Relaxed structures from a DFT study of XeF2 adsorbed on 4H-SiC(0001), with one H on each top Si atom

They can include metastable forms and reference structures, such as a clean host or a free molecule. Learned potentials proposed many of the starting structures, and made any amorphous part.

A slab (C48F2H24Si48Xe), relaxed in r2SCAN+rVV10 with the first 36 atoms held:
123
Lattice="10.6518 0 0 -5.3259 9.2248 0 0 0 32" pbc="T T F"
H 0 0 5
H 5.326 0 5
H 2.663 1.537 5
H 7.989 1.537 5
H 0 3.075 5
H 5.326 3.075 5
H -2.663 4.612 5
H 2.663 4.612 5
H 0 6.15 5
H 5.326 6.15 5
H -2.663 7.687 5
H 2.663 7.687 5
C 0 0 6.098
C 5.326 0 6.098
C 2.663 1.537 6.098
C 7.989 1.537 6.098
C 0 3.075 6.098
C 5.326 3.075 6.098
C -2.663 4.612 6.098
C 2.663 4.612 6.098
C 0 6.15 6.098
C 5.326 6.15 6.098
C -2.663 7.687 6.098
C 2.663 7.687 6.098
Si 3.551 0 6.729
Si 8.877 0 6.729
Si 0.888 1.537 6.729
Si 6.213 1.537 6.729
Si -1.775 3.075 6.729
Si 3.551 3.075 6.729
Si 0.888 4.612 6.729
Si 6.213 4.612 6.729
Si -1.775 6.15 6.729
Si 3.551 6.15 6.729
Si -4.438 7.687 6.729
Si 0.888 7.687 6.729
C 3.551 0 8.617
C 8.877 0 8.617
C 0.888 1.537 8.617
C 6.213 1.537 8.617
C -1.775 3.075 8.617
C 3.551 3.075 8.617
C 0.888 4.612 8.617
C 6.214 4.612 8.617
C -1.775 6.15 8.617
C 3.551 6.15 8.617
C -4.438 7.687 8.617
C 0.888 7.687 8.617
Si 0 0 9.246
Si 5.326 0 9.246
Si 2.663 1.537 9.246
Si 7.989 1.537 9.245
Si 0 3.075 9.245
Si 5.326 3.075 9.246
Si -2.663 4.612 9.246
Si 2.663 4.612 9.245
Si 0 6.15 9.246
Si 5.326 6.15 9.246
Si -2.663 7.687 9.246
Si 2.663 7.687 9.246
C 0 -0.001 11.129
C 5.326 0 11.13
C 2.663 1.537 11.129
C 7.989 1.537 11.129
C 0 3.075 11.129
C 5.326 3.075 11.129
C -2.663 4.612 11.129
C 2.663 4.612 11.129
C 0 6.15 11.129
C 5.326 6.15 11.13
C -2.663 7.687 11.129
C 2.663 7.687 11.129
Si 1.775 0 11.765
Si 7.101 0 11.764
Si -0.888 1.536 11.762
Si 4.438 1.537 11.764
Si 1.776 3.074 11.762
Si 7.101 3.074 11.762
Si -0.888 4.612 11.763
Si 4.438 4.612 11.764
Si 1.776 6.15 11.763
Si -3.551 6.15 11.764
Si -0.888 7.688 11.764
Si 4.439 7.687 11.764
C 1.775 0 13.656
C 7.102 0 13.657
C -0.888 1.536 13.654
C 4.438 1.537 13.657
C 1.776 3.075 13.654
C 7.101 3.074 13.654
C -0.888 4.612 13.657
C 4.438 4.612 13.657
C 1.776 6.15 13.654
C -3.551 6.15 13.656
C -0.888 7.687 13.656
C 4.439 7.687 13.657
Si 0.001 0 14.275
Si 5.326 -0.001 14.275
Si 2.663 1.536 14.275
Si 7.99 1.538 14.271
Si 0.001 3.072 14.266
Si 5.326 3.074 14.273
Si 2.662 4.612 14.271
Si 7.987 4.612 14.268
Si 5.326 6.15 14.275
Si 0.001 6.151 14.268
Si -2.664 7.688 14.28
Si 2.664 7.687 14.273
H -0.001 0.003 15.764
H 2.661 1.54 15.765
H 7.993 1.543 15.763
H 0.007 3.062 15.757
H 5.329 3.075 15.763
H 2.656 4.612 15.763
H 7.979 4.609 15.758
H 5.327 6.149 15.765
H 0.007 6.155 15.759
H -2.664 7.688 15.767
H 2.661 7.685 15.763
H 0 9.223 15.765
F -1.872 6.242 17.978
Xe -0.893 4.558 18.421
F 0.085 2.875 18.851

A slab (C48F2H24Si48Xe), relaxed in r2SCAN+rVV10 with the first 36 atoms held:
123
Lattice="10.6518 0 0 -5.3259 9.2248 0 0 0 32" pbc="T T F"
H 0 0 5
H 5.326 0 5
H 2.663 1.537 5
H 7.989 1.537 5
H 0 3.075 5
H 5.326 3.075 5
H -2.663 4.612 5
H 2.663 4.612 5
H 0 6.15 5
H 5.326 6.15 5
H -2.663 7.687 5
H 2.663 7.687 5
C 0 0 6.098
C 5.326 0 6.098
C 2.663 1.537 6.098
C 7.989 1.537 6.098
C 0 3.075 6.098
C 5.326 3.075 6.098
C -2.663 4.612 6.098
C 2.663 4.612 6.098
C 0 6.15 6.098
C 5.326 6.15 6.098
C -2.663 7.687 6.098
C 2.663 7.687 6.098
Si 3.551 0 6.729
Si 8.877 0 6.729
Si 0.888 1.537 6.729
Si 6.213 1.537 6.729
Si -1.775 3.075 6.729
Si 3.551 3.075 6.729
Si 0.888 4.612 6.729
Si 6.213 4.612 6.729
Si -1.775 6.15 6.729
Si 3.551 6.15 6.729
Si -4.438 7.687 6.729
Si 0.888 7.687 6.729
C 3.551 0 8.617
C 8.877 0 8.617
C 0.888 1.537 8.617
C 6.214 1.537 8.617
C -1.775 3.075 8.617
C 3.551 3.075 8.617
C 0.888 4.612 8.617
C 6.214 4.612 8.617
C -1.775 6.15 8.617
C 3.551 6.15 8.617
C -4.438 7.687 8.617
C 0.888 7.687 8.617
Si 0 0 9.245
Si 5.326 0 9.246
Si 2.663 1.537 9.246
Si 7.989 1.537 9.246
Si 0 3.075 9.246
Si 5.326 3.075 9.246
Si -2.663 4.612 9.246
Si 2.663 4.612 9.246
Si 0 6.15 9.246
Si 5.326 6.149 9.246
Si -2.663 7.687 9.246
Si 2.663 7.687 9.246
C 0 0 11.129
C 5.326 0 11.13
C 2.663 1.537 11.129
C 7.989 1.537 11.129
C 0 3.075 11.129
C 5.326 3.075 11.13
C -2.663 4.612 11.13
C 2.663 4.612 11.13
C 0 6.149 11.129
C 5.326 6.149 11.129
C -2.663 7.687 11.129
C 2.663 7.687 11.129
Si 1.777 0 11.763
Si 7.101 0 11.764
Si -0.887 1.537 11.762
Si 4.439 1.537 11.765
Si 1.776 3.075 11.764
Si 7.101 3.075 11.764
Si -0.887 4.612 11.764
Si 4.439 4.612 11.765
Si -3.55 6.15 11.765
Si 1.775 6.149 11.763
Si -0.887 7.687 11.765
Si 4.439 7.687 11.762
C 1.777 0 13.654
C 7.101 0 13.657
C -0.887 1.537 13.654
C 4.438 1.537 13.657
C 1.775 3.075 13.657
C 7.101 3.075 13.655
C -0.888 4.612 13.657
C 4.439 4.612 13.657
C -3.551 6.149 13.657
C 1.775 6.149 13.655
C -0.888 7.687 13.656
C 4.439 7.687 13.655
Si 0.003 0 14.265
Si 5.325 -0.001 14.28
Si 2.664 1.537 14.275
Si 7.989 1.538 14.268
Si 0 3.074 14.272
Si 5.326 3.074 14.275
Si -2.663 4.612 14.273
Si 2.663 4.612 14.273
Si 5.326 6.149 14.273
Si 0 6.15 14.274
Si -2.662 7.687 14.275
Si 2.662 7.686 14.268
H 0.012 -0.001 15.756
H 5.325 -0.001 15.768
H 2.66 1.536 15.765
H 7.99 1.543 15.759
H -0.003 3.069 15.764
H 5.328 3.075 15.765
H 2.663 4.615 15.764
H 7.988 4.61 15.764
H 0.002 6.149 15.765
H 5.323 6.154 15.764
H -2.665 7.688 15.765
H 2.661 7.679 15.758
F 6.967 0.047 17.957
Xe 3.579 9.187 18.434
F -5.136 9.102 18.901

A slab (C48F2H24Si48Xe), relaxed in r2SCAN+rVV10 with the first 36 atoms held:
123
Lattice="10.6518 0 0 -5.3259 9.2248 0 0 0 32" pbc="T T F"
H 0 0 5
H 5.326 0 5
H 2.663 1.537 5
H 7.989 1.537 5
H 0 3.075 5
H 5.326 3.075 5
H -2.663 4.612 5
H 2.663 4.612 5
H 0 6.15 5
H 5.326 6.15 5
H -2.663 7.687 5
H 2.663 7.687 5
C 0 0 6.098
C 5.326 0 6.098
C 2.663 1.537 6.098
C 7.989 1.537 6.098
C 0 3.075 6.098
C 5.326 3.075 6.098
C -2.663 4.612 6.098
C 2.663 4.612 6.098
C 0 6.15 6.098
C 5.326 6.15 6.098
C -2.663 7.687 6.098
C 2.663 7.687 6.098
Si 3.551 0 6.729
Si 8.877 0 6.729
Si 0.888 1.537 6.729
Si 6.213 1.537 6.729
Si -1.775 3.075 6.729
Si 3.551 3.075 6.729
Si 0.888 4.612 6.729
Si 6.213 4.612 6.729
Si -1.775 6.15 6.729
Si 3.551 6.15 6.729
Si -4.438 7.687 6.729
Si 0.888 7.687 6.729
C 3.551 0 8.617
C 8.877 0 8.617
C 0.888 1.537 8.617
C 6.214 1.537 8.617
C -1.775 3.075 8.617
C 3.551 3.075 8.617
C 0.888 4.612 8.617
C 6.214 4.612 8.617
C -1.775 6.15 8.617
C 3.551 6.15 8.617
C -4.438 7.687 8.617
C 0.888 7.687 8.617
Si 0 0 9.246
Si 5.326 0 9.246
Si 2.663 1.537 9.246
Si 7.989 1.537 9.246
Si 0 3.075 9.245
Si 5.326 3.075 9.246
Si -2.663 4.612 9.246
Si 2.663 4.612 9.245
Si 0 6.15 9.245
Si 5.326 6.15 9.246
Si -2.663 7.687 9.246
Si 2.663 7.687 9.246
C 0 0 11.129
C 5.326 0 11.13
C 2.663 1.537 11.129
C 7.989 1.537 11.129
C 0 3.075 11.129
C 5.326 3.074 11.129
C -2.663 4.612 11.129
C 2.663 4.612 11.128
C 0 6.15 11.129
C 5.326 6.15 11.129
C -2.663 7.687 11.129
C 2.663 7.687 11.129
Si 1.776 0 11.765
Si 7.102 0 11.764
Si -0.888 1.537 11.763
Si 4.439 1.538 11.764
Si 1.776 3.075 11.762
Si 7.102 3.075 11.765
Si -0.888 4.612 11.763
Si 4.44 4.612 11.762
Si -3.55 6.15 11.765
Si 1.776 6.15 11.762
Si -0.888 7.688 11.763
Si 4.439 7.687 11.765
C 1.775 0 13.657
C 7.102 0 13.656
C -0.888 1.537 13.655
C 4.439 1.537 13.657
C 1.776 3.075 13.654
C 7.101 3.075 13.657
C -0.888 4.612 13.654
C 4.44 4.612 13.653
C -3.551 6.15 13.656
C 1.776 6.15 13.654
C -0.888 7.688 13.655
C 4.438 7.687 13.657
Si -0.001 0 14.273
Si 5.327 0 14.273
Si 2.663 1.538 14.272
Si 7.989 1.538 14.275
Si -0.001 3.075 14.268
Si 5.327 3.076 14.275
Si -2.663 4.612 14.279
Si 2.666 4.613 14.264
Si -0.001 6.149 14.266
Si 5.327 6.149 14.276
Si -2.663 7.686 14.274
Si 2.663 7.687 14.273
H -0.003 0.003 15.764
H 2.659 1.546 15.763
H 7.99 1.536 15.765
H -0.006 3.074 15.758
H 5.323 3.078 15.765
H -2.659 4.614 15.767
H 2.68 4.617 15.754
H 5.324 6.148 15.765
H -0.004 6.15 15.758
H -2.662 7.684 15.764
H 2.658 7.684 15.764
H 0.002 9.222 15.764
F -0.887 4.216 18.196
Xe 1.065 4.562 18.423
F 3.018 4.913 18.635

A slab (C48F2H24Si48Xe), relaxed in r2SCAN+rVV10 with the first 36 atoms held:
123
Lattice="10.6518 0 0 -5.3259 9.2248 0 0 0 32" pbc="T T F"
H 0 0 5
H 5.326 0 5
H 2.663 1.537 5
H 7.989 1.537 5
H 0 3.075 5
H 5.326 3.075 5
H -2.663 4.612 5
H 2.663 4.612 5
H 0 6.15 5
H 5.326 6.15 5
H -2.663 7.687 5
H 2.663 7.687 5
C 0 0 6.098
C 5.326 0 6.098
C 2.663 1.537 6.098
C 7.989 1.537 6.098
C 0 3.075 6.098
C 5.326 3.075 6.098
C -2.663 4.612 6.098
C 2.663 4.612 6.098
C 0 6.15 6.098
C 5.326 6.15 6.098
C -2.663 7.687 6.098
C 2.663 7.687 6.098
Si 3.551 0 6.729
Si 8.877 0 6.729
Si 0.888 1.537 6.729
Si 6.213 1.537 6.729
Si -1.775 3.075 6.729
Si 3.551 3.075 6.729
Si 0.888 4.612 6.729
Si 6.213 4.612 6.729
Si -1.775 6.15 6.729
Si 3.551 6.15 6.729
Si -4.438 7.687 6.729
Si 0.888 7.687 6.729
C 3.551 0 8.617
C 8.877 0 8.617
C 0.888 1.537 8.617
C 6.214 1.537 8.617
C -1.775 3.075 8.617
C 3.551 3.075 8.617
C 0.888 4.612 8.617
C 6.214 4.612 8.617
C -1.775 6.15 8.617
C 3.551 6.15 8.617
C -4.438 7.687 8.617
C 0.888 7.687 8.617
Si 0 0 9.246
Si 5.326 0 9.246
Si 2.663 1.537 9.246
Si 7.989 1.537 9.246
Si 0 3.075 9.246
Si 5.326 3.075 9.246
Si -2.663 4.612 9.246
Si 2.663 4.612 9.245
Si 0 6.15 9.246
Si 5.326 6.15 9.246
Si -2.663 7.687 9.246
Si 2.663 7.687 9.246
C 0 -0.001 11.129
C 5.326 0 11.13
C 2.663 1.537 11.129
C 7.989 1.537 11.129
C 0 3.075 11.129
C 5.326 3.074 11.129
C -2.663 4.612 11.129
C 2.663 4.612 11.129
C 0 6.15 11.129
C 5.326 6.15 11.129
C -2.663 7.687 11.129
C 2.663 7.687 11.129
Si 1.775 0 11.764
Si 7.101 0 11.764
Si -0.888 1.537 11.763
Si 4.439 1.537 11.764
Si 1.776 3.075 11.762
Si 7.101 3.075 11.765
Si -0.888 4.612 11.764
Si 4.439 4.612 11.763
Si -3.55 6.149 11.765
Si 1.776 6.15 11.762
Si -0.888 7.687 11.764
Si 4.439 7.687 11.764
C 1.776 0 13.657
C 7.101 0 13.657
C -0.888 1.537 13.655
C 4.438 1.537 13.657
C 1.776 3.075 13.654
C 7.101 3.075 13.656
C -0.888 4.612 13.657
C 4.44 4.612 13.654
C -3.551 6.15 13.656
C 1.776 6.149 13.655
C -0.888 7.687 13.656
C 4.438 7.687 13.657
Si 0 0 14.273
Si 5.326 -0.001 14.273
Si 2.663 1.538 14.272
Si 7.989 1.538 14.275
Si 0 3.074 14.268
Si 5.327 3.075 14.275
Si 2.665 4.612 14.265
Si 7.987 4.612 14.28
Si 0 6.15 14.268
Si 5.327 6.149 14.275
Si -2.663 7.686 14.275
Si 2.663 7.687 14.272
H -0.001 0.002 15.764
H 2.66 1.542 15.764
H 7.991 1.537 15.765
H 0 3.067 15.758
H 5.324 3.076 15.765
H 2.673 4.612 15.757
H 7.987 4.612 15.768
H 5.324 6.148 15.765
H 0.001 6.155 15.759
H -2.661 7.687 15.765
H 2.66 7.682 15.764
H 0 9.222 15.764
F -1.029 4.584 17.949
Xe 0.905 4.566 18.451
F 2.837 4.548 18.941

A slab (C48F2H24Si48Xe), relaxed in r2SCAN+rVV10 with the first 36 atoms held:
123
Lattice="10.6518 0 0 -5.3259 9.2248 0 0 0 32" pbc="T T F"
H 0 0 5
H 5.326 0 5
H 2.663 1.537 5
H 7.989 1.537 5
H 0 3.075 5
H 5.326 3.075 5
H -2.663 4.612 5
H 2.663 4.612 5
H 0 6.15 5
H 5.326 6.15 5
H -2.663 7.687 5
H 2.663 7.687 5
C 0 0 6.098
C 5.326 0 6.098
C 2.663 1.537 6.098
C 7.989 1.537 6.098
C 0 3.075 6.098
C 5.326 3.075 6.098
C -2.663 4.612 6.098
C 2.663 4.612 6.098
C 0 6.15 6.098
C 5.326 6.15 6.098
C -2.663 7.687 6.098
C 2.663 7.687 6.098
Si 3.551 0 6.729
Si 8.877 0 6.729
Si 0.888 1.537 6.729
Si 6.213 1.537 6.729
Si -1.775 3.075 6.729
Si 3.551 3.075 6.729
Si 0.888 4.612 6.729
Si 6.213 4.612 6.729
Si -1.775 6.15 6.729
Si 3.551 6.15 6.729
Si -4.438 7.687 6.729
Si 0.888 7.687 6.729
C 3.551 0 8.617
C 8.877 0 8.617
C 0.888 1.537 8.617
C 6.214 1.537 8.617
C -1.775 3.075 8.617
C 3.551 3.075 8.617
C 0.888 4.612 8.617
C 6.214 4.612 8.617
C -1.775 6.15 8.617
C 3.551 6.15 8.617
C -4.438 7.687 8.617
C 0.888 7.687 8.617
Si 0 -0.001 9.246
Si 5.326 0 9.246
Si 2.664 1.537 9.246
Si 7.989 1.537 9.246
Si 0 3.075 9.245
Si 5.327 3.075 9.246
Si -2.663 4.613 9.246
Si 2.664 4.612 9.246
Si 5.326 6.15 9.246
Si 0 6.15 9.246
Si -2.663 7.687 9.246
Si 2.663 7.687 9.246
C 0 -0.001 11.13
C 5.326 0 11.129
C 2.664 1.537 11.13
C 7.989 1.537 11.129
C 0.001 3.075 11.13
C 5.327 3.075 11.129
C -2.663 4.613 11.129
C 2.664 4.612 11.13
C 5.326 6.15 11.129
C 0 6.15 11.13
C -2.663 7.688 11.129
C 2.663 7.687 11.129
Si 1.776 -0.001 11.765
Si 4.44 1.537 11.765
Si 9.763 1.535 11.761
Si 1.779 3.075 11.762
Si 7.101 3.075 11.765
Si -0.889 4.615 11.761
Si 4.44 4.612 11.765
Si -3.551 6.151 11.764
Si 1.776 6.15 11.765
Si -0.888 7.688 11.765
Si 4.438 7.686 11.765
Si 1.775 9.224 11.764
C 7.102 0 13.654
C -0.886 1.54 13.658
C 4.439 1.538 13.656
C 1.774 3.075 13.659
C 7.101 3.075 13.656
C -0.886 4.61 13.658
C 4.439 4.612 13.656
C -3.55 6.149 13.654
C 1.776 6.151 13.656
C -0.887 7.686 13.656
C 4.439 7.688 13.656
C -3.55 9.223 13.655
Si 0.001 3.075 14.213
Si 5.327 0 14.275
Si 2.666 1.532 14.28
Si 7.985 1.537 14.277
Si 5.325 3.075 14.279
Si 2.666 4.617 14.28
Si 7.985 4.612 14.277
Si 5.327 6.149 14.275
Si 0.004 6.153 14.277
Si -2.662 7.686 14.276
Si 2.664 7.688 14.276
Si -5.322 9.221 14.277
H 5.328 0 15.764
H 2.669 1.531 15.767
H 7.983 1.53 15.764
F -0.005 3.075 15.837
H 5.327 3.075 15.767
H 2.669 4.618 15.767
H 7.983 4.619 15.764
H 5.328 6.15 15.764
H 0.001 6.154 15.766
H -2.663 7.685 15.765
H 2.663 7.689 15.765
H 5.327 9.22 15.766
H 1.075 3.066 17.266
F 1.745 3.062 17.91
Xe 8.642 3.085 18.799

A slab (C48F2H24Si48Xe), relaxed in r2SCAN+rVV10 with the first 36 atoms held:
123
Lattice="10.6518 0 0 -5.3259 9.2248 0 0 0 32" pbc="T T F"
H 0 0 5
H 5.326 0 5
H 2.663 1.537 5
H 7.989 1.537 5
H 0 3.075 5
H 5.326 3.075 5
H -2.663 4.612 5
H 2.663 4.612 5
H 0 6.15 5
H 5.326 6.15 5
H -2.663 7.687 5
H 2.663 7.687 5
C 0 0 6.098
C 5.326 0 6.098
C 2.663 1.537 6.098
C 7.989 1.537 6.098
C 0 3.075 6.098
C 5.326 3.075 6.098
C -2.663 4.612 6.098
C 2.663 4.612 6.098
C 0 6.15 6.098
C 5.326 6.15 6.098
C -2.663 7.687 6.098
C 2.663 7.687 6.098
Si 3.551 0 6.729
Si 8.877 0 6.729
Si 0.888 1.537 6.729
Si 6.213 1.537 6.729
Si -1.775 3.075 6.729
Si 3.551 3.075 6.729
Si 0.888 4.612 6.729
Si 6.213 4.612 6.729
Si -1.775 6.15 6.729
Si 3.551 6.15 6.729
Si -4.438 7.687 6.729
Si 0.888 7.687 6.729
C 3.551 0 8.617
C 8.877 0 8.617
C 0.888 1.537 8.617
C 6.214 1.537 8.617
C -1.775 3.075 8.617
C 3.551 3.075 8.617
C 0.888 4.612 8.617
C 6.214 4.612 8.617
C -1.775 6.15 8.617
C 3.551 6.15 8.617
C -4.438 7.687 8.617
C 0.888 7.687 8.617
Si 0 -0.001 9.246
Si 5.326 0 9.246
Si 2.664 1.537 9.246
Si 7.989 1.537 9.246
Si 0 3.075 9.245
Si 5.326 3.075 9.246
Si -2.663 4.613 9.246
Si 2.664 4.612 9.246
Si 5.326 6.15 9.246
Si 0 6.15 9.246
Si -2.663 7.687 9.246
Si 2.663 7.687 9.246
C 0 -0.001 11.129
C 5.326 0 11.129
C 2.664 1.538 11.13
C 7.989 1.537 11.129
C 0 3.075 11.131
C 5.327 3.075 11.129
C -2.663 4.613 11.13
C 2.664 4.612 11.13
C 5.326 6.15 11.129
C 0 6.15 11.13
C -2.663 7.688 11.129
C 2.663 7.687 11.129
Si 1.776 -0.001 11.765
Si 7.101 -0.001 11.765
Si 4.439 1.537 11.765
Si 9.763 1.535 11.761
Si 1.779 3.075 11.761
Si 7.101 3.075 11.766
Si -0.889 4.615 11.762
Si 4.439 4.612 11.765
Si 1.775 6.15 11.765
Si -3.551 6.151 11.765
Si -0.888 7.688 11.765
Si 4.438 7.686 11.764
C 1.776 -0.001 13.655
C 7.102 0 13.654
C -0.886 1.54 13.658
C 4.438 1.537 13.656
C 1.773 3.075 13.66
C 7.1 3.075 13.656
C -0.886 4.609 13.66
C 4.438 4.612 13.656
C -3.551 6.15 13.654
C 1.775 6.15 13.655
C -0.887 7.686 13.656
C 4.438 7.688 13.654
Si 0 3.074 14.215
Si 5.327 0 14.276
Si 2.665 1.533 14.277
Si 7.984 1.538 14.279
Si 5.325 3.075 14.278
Si 2.665 4.617 14.277
Si 7.983 4.613 14.279
Si 0.003 6.153 14.277
Si 5.326 6.15 14.276
Si -2.663 7.686 14.276
Si 2.663 7.688 14.275
Si -5.323 9.221 14.276
H 5.328 -0.001 15.765
H 2.67 1.532 15.766
H 7.984 1.534 15.767
F 0.009 3.071 15.84
H 5.326 3.075 15.767
H 2.67 4.618 15.766
H 7.981 4.619 15.766
H 0.001 6.156 15.766
H 5.325 6.153 15.765
H -2.664 7.687 15.765
H 2.66 7.684 15.762
H -5.322 9.218 15.763
H -1.062 3.185 17.265
F -1.718 3.263 17.918
Xe 3.671 8.925 18.73

A slab (C48F2H24Si48Xe), relaxed in r2SCAN+rVV10 with the first 36 atoms held:
123
Lattice="10.6518 0 0 -5.3259 9.2248 0 0 0 32" pbc="T T F"
H 0 0 5
H 5.326 0 5
H 2.663 1.537 5
H 7.989 1.537 5
H 0 3.075 5
H 5.326 3.075 5
H -2.663 4.612 5
H 2.663 4.612 5
H 0 6.15 5
H 5.326 6.15 5
H -2.663 7.687 5
H 2.663 7.687 5
C 0 0 6.098
C 5.326 0 6.098
C 2.663 1.537 6.098
C 7.989 1.537 6.098
C 0 3.075 6.098
C 5.326 3.075 6.098
C -2.663 4.612 6.098
C 2.663 4.612 6.098
C 0 6.15 6.098
C 5.326 6.15 6.098
C -2.663 7.687 6.098
C 2.663 7.687 6.098
Si 3.551 0 6.729
Si 8.877 0 6.729
Si 0.888 1.537 6.729
Si 6.213 1.537 6.729
Si -1.775 3.075 6.729
Si 3.551 3.075 6.729
Si 0.888 4.612 6.729
Si 6.213 4.612 6.729
Si -1.775 6.15 6.729
Si 3.551 6.15 6.729
Si -4.438 7.687 6.729
Si 0.888 7.687 6.729
C 3.551 0 8.617
C 8.877 0 8.617
C 0.888 1.537 8.617
C 6.213 1.537 8.617
C -1.775 3.075 8.617
C 3.551 3.075 8.617
C 0.888 4.612 8.617
C 6.213 4.612 8.617
C -1.775 6.15 8.617
C 3.551 6.15 8.617
C -4.438 7.687 8.617
C 0.888 7.687 8.617
Si 0 0 9.246
Si 5.326 -0.001 9.246
Si 2.663 1.537 9.246
Si 7.989 1.537 9.246
Si 0.001 3.075 9.246
Si 5.326 3.074 9.246
Si -2.663 4.612 9.245
Si 2.664 4.612 9.246
Si 0 6.15 9.246
Si 5.326 6.15 9.246
Si -2.663 7.688 9.246
Si 2.663 7.687 9.246
C 0 0 11.129
C 5.326 -0.001 11.129
C 2.663 1.537 11.129
C 7.988 1.537 11.129
C 0.001 3.075 11.129
C 5.326 3.074 11.129
C -2.663 4.612 11.13
C 2.664 4.612 11.129
C 0.001 6.15 11.129
C 5.326 6.15 11.13
C -2.663 7.688 11.13
C 2.663 7.687 11.129
Si 1.775 0.001 11.764
Si -0.887 1.537 11.765
Si 4.438 1.536 11.764
Si 1.776 3.075 11.765
Si 7.1 3.072 11.761
Si -0.885 4.612 11.761
Si 4.438 4.612 11.765
Si 1.776 6.15 11.764
Si -3.552 6.152 11.761
Si -0.887 7.687 11.765
Si 4.438 7.688 11.765
Si 1.775 9.224 11.765
C 1.775 -0.001 13.654
C 7.101 0 13.654
C -0.887 1.536 13.655
C 4.439 1.538 13.654
C 1.775 3.075 13.655
C 7.103 3.077 13.66
C -0.891 4.612 13.658
C 4.438 4.612 13.655
C -3.549 6.148 13.659
C 1.775 6.15 13.654
C -0.887 7.688 13.657
C 4.439 7.687 13.656
Si -2.663 4.613 14.214
Si 0.001 0 14.278
Si 5.327 0.001 14.276
Si 2.663 1.537 14.275
Si 7.992 1.532 14.279
Si 0.002 3.07 14.278
Si 5.321 3.075 14.277
Si 2.662 4.612 14.275
Si 5.321 6.149 14.277
Si 0.002 6.153 14.277
Si -2.661 7.692 14.277
Si 2.663 7.687 14.275
H 0.002 0.002 15.767
H 5.327 0.002 15.765
H 2.665 1.534 15.763
H 7.988 1.528 15.766
H 0.003 3.072 15.765
H 5.318 3.071 15.766
F -2.668 4.622 15.839
H 2.664 4.616 15.764
H 0.008 6.15 15.766
H 5.318 6.153 15.765
H -2.664 7.697 15.765
H 2.662 7.686 15.764
H 8.505 3.669 17.251
F 8.832 3.086 17.897
Xe 1.75 3.082 18.708
